Relaxed surfaces of HgBeSi2As4 (I-4)

Miller indices refer to the conventional cell with roughly a = 5.6 Å, c = 10.8 Å. A slab's termination, or an adsorbate's site, needn't be the most stable one. Unless it was free, the lattice is the bulk crystal's, which may come from another functional.

A (100) slab (16 As, 4 Be, 4 Hg and 8 Si atoms), relaxed in r2SCAN+rVV10:
32
Lattice="5.5714 0 0 0 10.9021 0 0 0 25.1546" pbc="T T F"
As 0.821 1.045 7.152
As 4.637 10.107 7.203
Hg 3.715 4.453 8.255
Si 2.789 0.129 8.428
Si 5.423 2.627 8.695
Be 5.293 8.76 8.881
As 1.65 9.365 9.644
As 4.239 6.921 9.714
As 1.417 4.031 9.821
As 3.863 1.482 10.009
Si 0.054 5.531 11.083
Hg 0.059 10.816 11.13
Si 2.864 8.126 11.226
Be 2.688 2.84 11.291
As 4.264 4.036 12.393
As 1.297 6.935 12.505
As 1.488 1.484 12.649
As 4.093 9.487 12.762
Si 5.493 2.675 13.928
Be 0.097 8.291 13.864
Hg 2.727 5.365 14.024
Si 2.732 0.08 14.071
As 4.494 6.933 15.145
As 1.369 9.482 15.333
As 4.118 1.47 15.44
As 1.136 3.914 15.511
Be 3.065 3.309 16.274
Si 2.934 8.079 16.46
Si 5.568 5.58 16.726
Hg 4.642 9.904 16.9
As 3.72 4.656 17.952
As 1.964 6.496 18.003

A (110) slab (12 As, 3 Be, 3 Hg and 6 Si atoms), relaxed in r2SCAN+rVV10 with the first 8 atoms held:
24
Lattice="6.7256 0 0 -2.1104 6.386 0 0 0 24.1838" pbc="T T F"
As 2.181 5.539 11.01
Hg 0 0 11.062
As 0.04 2.577 11.114
Si 2.308 3.193 11.062
As 3.535 2.37 12.889
Si 3.363 0 13.031
Be -1.055 3.193 13.031
As -0.944 5.478 13.174
As 2.173 5.941 6.927
As -0.265 2.391 7.039
Hg 2.059 3.478 7.5
Si 6.313 0.168 7.652
As -0.849 5.563 8.874
Be 3.427 0.001 9.041
Si -1.052 3.194 9.096
As 3.495 2.267 9.249
As -0.006 2.389 14.905
Si 0.009 0.028 15.043
As 2.355 5.736 15.011
Hg 2.539 3.109 15.236
Be 3.118 0.263 16.529
Si 5.226 3.297 16.487
As -1.088 5.618 17.021
As 3.505 2.236 17.57

A (121) slab (20 As, 5 Be, 5 Hg and 10 Si atoms), relaxed in r2SCAN+rVV10 with the first 16 atoms held:
40
Lattice="6.7256 0 0 0.1973 10.3574 0 0 0 25.96" pbc="T T F"
As 4.742 5.255 10.722
Hg 2.308 4.451 10.996
As 3.449 8.939 11.126
Si 1.252 8.154 11.603
As 2.267 2.048 11.928
Si 6.726 1.498 12.21
As 1.08 6.016 12.636
Be 5.67 5.201 12.818
As 0.324 9.706 13.151
Hg 4.615 8.903 13.425
As 5.559 3.033 13.555
Si 3.363 2.248 14.032
As 4.575 6.499 14.357
Si 2.308 5.95 14.639
As 3.19 0.11 15.065
Be 1.252 9.652 15.246
As 4.291 4.363 7.22
As 3.547 6.751 7.625
As 2.831 0.773 8.014
Si 2.57 3.014 8.031
As 0.909 4.434 8.598
Be 1.561 6.496 8.595
Hg 0.492 0.202 8.801
Si 5.505 3.723 9.209
As 0.176 8.022 9.462
Si 4.583 7.326 9.686
As 5.451 1.52 10.148
Be 3.306 0.738 10.327
As 2.36 3.78 15.548
As 1.001 7.462 15.917
Hg 6.516 3.146 16.08
Si 5.546 6.656 16.54
As 0.033 0.542 16.743
Si 4.444 0.174 17.093
Be 3.833 3.571 17.264
Hg 2.661 7.672 17.776
As 5.551 4.779 17.898
As 5.01 8.396 18.161
As 3.396 1.721 18.516
Si 0.992 1.76 18.533

A (101) slab (12 As, 3 Be, 3 Hg and 6 Si atoms), relaxed in r2SCAN+rVV10 with the first 10 atoms held:
24
Lattice="5.5714 0 0 -2.7857 6.1216 0 0 0 28.3982" pbc="T T F"
As 1.255 5.565 11.406
Hg 2.786 3.586 12.031
As 1.329 1.574 12.722
Be 0 6.013 13.271
As -1.255 4.239 14.001
Si 0 2.319 14.512
As 4.243 0.432 14.957
Si 2.786 4.746 15.752
As 1.255 3.029 16.367
Hg 2.786 1.051 16.992
As 1.057 3.92 7.534
Hg 2.676 5.799 7.564
Be 2.497 2.705 8.769
As 1.596 0.712 9.082
Si 0.11 4.848 9.488
As -1.264 2.993 9.966
Si -0.013 1.154 10.831
As -1.493 5.145 17.653
Be 0.019 3.552 18.238
As 4.489 1.708 18.943
Si 2.791 5.783 19.528
Si 2.416 1.979 19.904
As 1.245 4.05 20.097
As 1.696 0.135 21.054
